Relaxed surfaces of Ba2InO3F (P4/nmm)

Miller indices refer to the conventional cell with roughly a = 4.2 Å, c = 14.2 Å. A slab's termination, or an adsorbate's site, needn't be the most stable one. Unless it was free, the lattice is the bulk crystal's, which may come from another functional.

A (100) slab (12 Ba, 6 F, 6 In and 18 O atoms), relaxed in r2SCAN+rVV10:
42
Lattice="4.1608 0 0 0 13.8464 0 0 0 26.202" pbc="T T F"
O 3.121 3.467 7.758
O 3.121 10.262 7.831
In 1.04 3.008 7.9
Ba 1.04 8.671 7.977
Ba 1.04 12.408 8.127
O 1.04 0.99 8.259
F 1.04 6.198 8.408
Ba 3.121 5.291 9.829
O 1.04 3.562 9.919
O 3.121 12.643 9.909
Ba 3.121 1.389 10.019
F 3.121 8.054 10.012
O 1.04 10.25 10
In 3.121 10.522 9.984
In 1.04 3.27 12.016
O 3.121 3.599 12.024
O 1.04 1.142 12.124
F 1.04 5.87 12.115
Ba 1.04 8.552 12.124
O 3.121 10.266 12.081
Ba 1.04 12.395 12.13
Ba 3.121 1.451 14.072
O 1.04 3.58 14.121
Ba 3.121 5.295 14.078
F 3.121 7.977 14.087
O 3.121 12.705 14.078
O 1.04 10.248 14.178
In 3.121 10.577 14.186
In 1.04 3.324 16.218
O 3.121 3.596 16.203
F 1.04 5.792 16.19
Ba 1.04 12.458 16.183
O 1.04 1.203 16.293
O 3.121 10.284 16.283
Ba 1.04 8.556 16.373
F 3.121 7.649 17.794
O 3.121 12.857 17.943
Ba 3.121 1.438 18.075
Ba 3.121 5.176 18.225
In 3.121 10.839 18.302
O 1.04 3.585 18.371
O 1.04 10.38 18.444

A (100) slab (20 Ba, 10 F, 10 In and 30 O atoms), relaxed in r2SCAN+rVV10 with the first 28 atoms held:
70
Lattice="4.1608 0 0 0 13.8464 0 0 0 34.5237" pbc="T T F"
Ba 3.121 1.419 14.141
O 1.04 3.594 14.141
Ba 3.121 5.274 14.141
F 3.121 7.959 14.141
O 1.04 10.252 14.141
In 3.121 10.605 14.141
O 3.121 12.712 14.141
O 1.04 1.134 16.222
In 1.04 3.242 16.222
O 3.121 3.594 16.222
F 1.04 5.887 16.222
Ba 1.04 8.573 16.222
O 3.121 10.252 16.222
Ba 1.04 12.428 16.222
Ba 3.121 1.419 18.302
O 1.04 3.594 18.302
Ba 3.121 5.274 18.302
F 3.121 7.959 18.302
O 1.04 10.252 18.302
In 3.121 10.605 18.302
O 3.121 12.712 18.302
O 1.04 1.134 20.382
In 1.04 3.242 20.382
O 3.121 3.594 20.382
F 1.04 5.887 20.382
Ba 1.04 8.573 20.382
O 3.121 10.252 20.382
Ba 1.04 12.428 20.382
O 3.121 3.491 7.782
O 3.121 10.273 7.814
In 1.04 3.026 7.923
Ba 1.04 8.68 7.958
Ba 1.04 12.434 8.121
O 1.04 1.004 8.264
F 1.04 6.226 8.456
O 1.04 3.561 9.947
Ba 3.121 5.297 9.875
O 3.121 12.653 9.919
Ba 3.121 1.41 10.041
F 3.121 8.078 10.019
O 1.04 10.262 9.982
In 3.121 10.534 9.961
O 3.121 3.598 12.046
O 1.04 1.129 12.122
In 1.04 3.259 12.05
F 1.04 5.89 12.12
Ba 1.04 8.549 12.084
O 3.121 10.272 12.059
Ba 1.04 12.418 12.107
Ba 3.121 1.428 22.417
Ba 3.121 5.297 22.439
F 3.121 7.956 22.404
O 3.121 12.717 22.401
O 1.04 3.574 22.465
O 1.04 10.248 22.478
In 3.121 10.588 22.473
O 3.121 3.584 24.542
F 1.04 5.769 24.505
Ba 1.04 12.436 24.483
O 1.04 1.193 24.604
In 1.04 3.313 24.563
Ba 1.04 8.549 24.649
O 3.121 10.285 24.577
F 3.121 7.621 26.067
O 3.121 12.843 26.26
Ba 3.121 1.412 26.403
Ba 3.121 5.167 26.566
In 3.121 10.82 26.601
O 1.04 3.574 26.709
O 1.04 10.355 26.742
